Relaxed crystal structures

CaLaPd2 (Pmc21), relaxed in r2SCAN:
{"group": "Pmc2_1", "cell": {"a": 4.486, "b": 5.814, "c": 7.484}, "sites": [["Ca", "2a", 0, 0.1118, 0], ["La", "2b", 0.5, 0.3861, 0.3644], ["Pd", "2a", 0, 0.389, 0.6443], ["Pd", "2b", 0.5, 0.1002, 0.7226]]}

La7Pd3 (P63mc), relaxed in BEEF-vdW:
{"group": "P6_3mc", "cell": {"a": 10.462, "c": 6.63}, "sites": [["La", "2b", "1/3", "2/3", 0.03], ["La", "6c", 0.125, 0.875, 0.2356], ["La", "6c", 0.538, 0.462, 0.0285], ["Pd", "6c", 0.8114, 0.1886, 0.2837]]}

Ca9Pd6H2 (R-3), relaxed in r2SCAN:
{"group": "R-3", "cell": {"a": 8.96, "c": 16.617}, "sites": [["Ca", "3b", 0, 0, 0.5], ["Ca", "6c", 0, 0, 0.2847], ["Ca", "18f", 0.2359, -0.0178, 0.097], ["Pd", "18f", 0.585, -0.0262, 0.0619], ["H", "6c", 0, 0, 0.1393]]}

La3Pd2 (R-3), relaxed in r2SCAN:
{"group": "R-3", "cell": {"a": 9.191, "c": 17.337}, "sites": [["La", "3b", 0, 0, 0.5], ["La", "6c", 0, 0, 0.297], ["La", "18f", 0.2377, -0.0196, 0.0917], ["Pd", "18f", 0.5903, -0.0194, 0.0684]]}

CaLa8Pd6 (R-3), relaxed in r2SCAN:
{"group": "R-3", "cell": {"a": 9.16, "c": 17.381}, "sites": [["Ca", "3b", 0, 0, 0.5], ["La", "6c", 0, 0, 0.2993], ["La", "18f", 0.2413, -0.0205, 0.0931], ["Pd", "18f", 0.5941, -0.0164, 0.0684]]}

La5Pd3 (I4/mcm), relaxed in r2SCAN:
{"group": "I4/mcm", "cell": {"a": 7.781, "c": 14.802}, "sites": [["La", "4c", 0, 0, 0], ["La", "16l", 0.1644, 0.6644, 0.1468], ["Pd", "4a", 0, 0, 0.25], ["Pd", "8h", 0.3693, 0.8693, 0]]}

CaLa2Pd2 (R-3), relaxed in r2SCAN:
{"group": "R-3", "cell": {"a": 9.183, "c": 16.951}, "sites": [["Ca", "3b", 0, 0, 0.5], ["Ca", "6c", 0, 0, 0.2983], ["La", "18f", 0.2462, -0.0178, 0.0926], ["Pd", "18f", 0.5952, -0.0168, 0.0677]]}

Ca5Pd2 (C2/c), relaxed in r2SCAN:
{"group": "C2/c", "cell": {"a": 16.54, "b": 6.698, "c": 7.665, "beta": 97.25}, "sites": [["Ca", "8f", 0.091, 0.1053, 0.4169], ["Ca", "8f", 0.2163, 0.5789, 0.3201], ["Ca", "4e", 0, 0.5741, 0.25], ["Pd", "8f", 0.111, 0.2901, 0.082]]}

La3Pd2 (C2/m), relaxed in r2SCAN:
{"group": "C2/m", "cell": {"a": 14.4, "b": 3.977, "c": 10.46, "beta": 106.76}, "sites": [["La", "4i", 0.1303, 0, 1.0033], ["La", "4i", 0.4031, 0, 0.3292], ["La", "4i", 0.148, 0, 0.3721], ["Pd", "4i", 0.5296, 0, 0.1488], ["Pd", "4i", 0.7492, 0, 0.2232]]}

La2Pd (C2/m), relaxed in r2SCAN:
{"group": "C2/m", "cell": {"a": 14.204, "b": 4.017, "c": 8.654, "beta": 132.38}, "sites": [["La", "4i", 0.5876, 0, 0.2924], ["La", "4i", 0.8351, 0, 0.2435], ["Pd", "4i", 0.1332, 0, 0.0824]]}

La2Pd (C2/m), relaxed in BEEF-vdW:
{"group": "C2/m", "cell": {"a": 14.357, "b": 4.066, "c": 8.734, "beta": 133.87}, "sites": [["La", "4i", 0.5883, 0, 0.3014], ["La", "4i", 0.8364, 0, 0.2428], ["Pd", "4i", 0.1348, 0, 0.0933]]}

La2Pd (Pnma), relaxed in r2SCAN:
{"group": "Pnma", "cell": {"a": 7.351, "b": 5.233, "c": 9.131}, "sites": [["La", "4c", 0.8566, 0.25, 0.0981], ["La", "4c", 0.9984, 0.25, 0.6669], ["Pd", "4c", 0.2562, 0.25, 0.0774]]}

La2Pd (Fd-3m), relaxed in r2SCAN:
{"group": "Fd-3m", "origin": 2, "cell": {"a": 14.153}, "sites": [["La", "16d", 0.5, 0.5, 0.5], ["La", "48f", 0.9362, 0.125, 0.125], ["Pd", "32e", 0.2714, 0.2714, 0.2714]]}
